Relaxed crystal structures

Ni47Ge16As (I4/mmm), relaxed in r2SCAN:
{"group": "I4/mmm", "cell": {"a": 10.063, "c": 14.053}, "sites": [["Ni", "2a", 0, 0, 0], ["Ni", "4c", 0, 0.5, 0], ["Ni", "4d", 0, 0.5, 0.25], ["Ni", "4e", 0, 0, 0.2527], ["Ni", "8f", 0.25, 0.25, 0.25], ["Ni", "8h", 0.2473, 0.2473, 0], ["Ni", "16m", 0.1242, 0.1242, 0.1264], ["Ni", "16m", 0.1252, 0.1252, 0.3812], ["Ni", "32o", 0.1244, 0.3739, 0.1264], ["Ge", "8i", 0.2478, 0, 0], ["Ge", "8j", 0.2306, 0.5, 0], ["Ge", "16n", 0, 0.2487, 0.2513], ["As", "2b", 0, 0, 0.5]]}

Ni47Ge17 (I4/mmm), no spin, relaxed in r2SCAN:
{"group": "I4/mmm", "cell": {"a": 10.054, "c": 14.057}, "sites": [["Ni", "2a", 0, 0, 0], ["Ni", "4c", 0, 0.5, 0], ["Ni", "4d", 0, 0.5, 0.25], ["Ni", "4e", 0, 0, 0.2533], ["Ni", "8f", 0.25, 0.25, 0.25], ["Ni", "8h", 0.247, 0.247, 0], ["Ni", "16m", 0.1242, 0.1242, 0.1267], ["Ni", "16m", 0.1254, 0.1254, 0.3809], ["Ni", "32o", 0.1245, 0.374, 0.1262], ["Ge", "8i", 0.2477, 0, 0], ["Ge", "8j", 0.233, 0.5, 0], ["Ge", "16n", 0, 0.2488, 0.2514], ["Ge", "2b", 0, 0, 0.5]]}

NbNi47Ge16 (I4/mmm), relaxed in r2SCAN:
{"group": "I4/mmm", "cell": {"a": 10.056, "c": 14.151}, "sites": [["Nb", "2a", 0, 0, 0], ["Ni", "2b", 0, 0, 0.5], ["Ni", "4c", 0, 0.5, 0], ["Ni", "4d", 0, 0.5, 0.25], ["Ni", "4e", 0, 0, 0.248], ["Ni", "8f", 0.25, 0.25, 0.25], ["Ni", "8h", 0.2503, 0.2503, 0], ["Ni", "16m", 0.1247, 0.1247, 0.3744], ["Ni", "16m", 0.1279, 0.1279, 0.1245], ["Ni", "32o", 0.1238, 0.3736, 0.3739], ["Ge", "8i", 0.2656, 0, 0], ["Ge", "8j", 0.252, 0.5, 0], ["Ge", "16n", 0, 0.2493, 0.2489]]}

VNi47Ge16 (I4/mmm), relaxed in r2SCAN:
{"group": "I4/mmm", "cell": {"a": 10.023, "c": 14.13}, "sites": [["V", "2a", 0, 0, 0], ["Ni", "2b", 0, 0, 0.5], ["Ni", "4c", 0, 0.5, 0], ["Ni", "4d", 0, 0.5, 0.25], ["Ni", "4e", 0, 0, 0.2479], ["Ni", "8f", 0.25, 0.25, 0.25], ["Ni", "8h", 0.2511, 0.2511, 0], ["Ni", "16m", 0.1246, 0.1246, 0.3742], ["Ni", "16m", 0.1261, 0.1261, 0.1227], ["Ni", "32o", 0.1243, 0.3742, 0.3743], ["Ge", "8i", 0.2593, 0, 0], ["Ge", "8j", 0.2515, 0.5, 0], ["Ge", "16n", 0, 0.2493, 0.2488]]}

VNi47Ge16 (I4/mmm), relaxed in PBEsol:
{"group": "I4/mmm", "cell": {"a": 9.998, "c": 14.094}, "sites": [["V", "2a", 0, 0, 0], ["Ni", "2b", 0, 0, 0.5], ["Ni", "4c", 0, 0.5, 0], ["Ni", "4d", 0, 0.5, 0.25], ["Ni", "4e", 0, 0, 0.2479], ["Ni", "8f", 0.25, 0.25, 0.25], ["Ni", "8h", 0.2511, 0.2511, 0], ["Ni", "16m", 0.1247, 0.1247, 0.3742], ["Ni", "16m", 0.1259, 0.1259, 0.1223], ["Ni", "32o", 0.1245, 0.3742, 0.3743], ["Ge", "8i", 0.2593, 0, 0], ["Ge", "8j", 0.2514, 0.5, 0], ["Ge", "16n", 0, 0.2493, 0.2489]]}

Ni47AuGe16 (I4/mmm), relaxed in r2SCAN:
{"group": "I4/mmm", "cell": {"a": 10.046, "c": 14.149}, "sites": [["Ni", "2a", 0, 0, 0], ["Ni", "4c", 0, 0.5, 0], ["Ni", "4d", 0, 0.5, 0.25], ["Ni", "4e", 0, 0, 0.2491], ["Ni", "8f", 0.25, 0.25, 0.25], ["Ni", "8h", 0.2504, 0.2504, 0], ["Ni", "16m", 0.125, 0.125, 0.1248], ["Ni", "16m", 0.1277, 0.1277, 0.3717], ["Ni", "32o", 0.1241, 0.3744, 0.1255], ["Au", "2b", 0, 0, 0.5], ["Ge", "8i", 0.2491, 0, 0], ["Ge", "8j", 0.2383, 0.5, 0], ["Ge", "16n", 0, 0.25, 0.2498]]}

Ni47RhGe16 (I4/mmm), relaxed in r2SCAN:
{"group": "I4/mmm", "cell": {"a": 10.006, "c": 14.186}, "sites": [["Ni", "2a", 0, 0, 0], ["Ni", "4c", 0, 0.5, 0], ["Ni", "4d", 0, 0.5, 0.25], ["Ni", "4e", 0, 0, 0.248], ["Ni", "8f", 0.25, 0.25, 0.25], ["Ni", "8h", 0.2511, 0.2511, 0], ["Ni", "16m", 0.1253, 0.1253, 0.1243], ["Ni", "16m", 0.1264, 0.1264, 0.3712], ["Ni", "32o", 0.1247, 0.3749, 0.1249], ["Rh", "2b", 0, 0, 0.5], ["Ge", "8i", 0.2499, 0, 0], ["Ge", "8j", 0.2477, 0.5, 0], ["Ge", "16n", 0, 0.2505, 0.2494]]}

CoNi47Ge16 (I4/mmm), relaxed in r2SCAN:
{"group": "I4/mmm", "cell": {"a": 9.99, "c": 14.145}, "sites": [["Co", "2a", 0, 0, 0], ["Ni", "2b", 0, 0, 0.5], ["Ni", "4c", 0, 0.5, 0], ["Ni", "4d", 0, 0.5, 0.25], ["Ni", "4e", 0, 0, 0.2499], ["Ni", "8f", 0.25, 0.25, 0.25], ["Ni", "8h", 0.2498, 0.2498, 0], ["Ni", "16m", 0.1251, 0.1251, 0.1248], ["Ni", "16m", 0.125, 0.125, 0.375], ["Ni", "32o", 0.1249, 0.3749, 0.1249], ["Ge", "8i", 0.2501, 0, 0], ["Ge", "8j", 0.2504, 0.5, 0], ["Ge", "16n", 0, 0.2499, 0.2501]]}

Ni47Ge16Si (I4/mmm), relaxed in r2SCAN:
{"group": "I4/mmm", "cell": {"a": 10.041, "c": 14.037}, "sites": [["Ni", "2a", 0, 0, 0], ["Ni", "4c", 0, 0.5, 0], ["Ni", "4d", 0, 0.5, 0.25], ["Ni", "4e", 0, 0, 0.2547], ["Ni", "8f", 0.25, 0.25, 0.25], ["Ni", "8h", 0.2459, 0.2459, 0], ["Ni", "16m", 0.124, 0.124, 0.1272], ["Ni", "16m", 0.124, 0.124, 0.3838], ["Ni", "32o", 0.1248, 0.374, 0.1261], ["Ge", "8i", 0.2477, 0, 0], ["Ge", "8j", 0.2349, 0.5, 0], ["Ge", "16n", 0, 0.2486, 0.2518], ["Si", "2b", 0, 0, 0.5]]}

Ni47Ge16P (I4/mmm), relaxed in r2SCAN:
{"group": "I4/mmm", "cell": {"a": 10.056, "c": 14.004}, "sites": [["Ni", "2a", 0, 0, 0], ["Ni", "4c", 0, 0.5, 0], ["Ni", "4d", 0, 0.5, 0.25], ["Ni", "4e", 0, 0, 0.2554], ["Ni", "8f", 0.25, 0.25, 0.25], ["Ni", "8h", 0.2449, 0.2449, 0], ["Ni", "16m", 0.1231, 0.1231, 0.3869], ["Ni", "16m", 0.1238, 0.1238, 0.1276], ["Ni", "32o", 0.1248, 0.3738, 0.1266], ["Ge", "8i", 0.2475, 0, 0], ["Ge", "8j", 0.231, 0.5, 0], ["Ge", "16n", 0, 0.2481, 0.2522], ["P", "2b", 0, 0, 0.5]]}
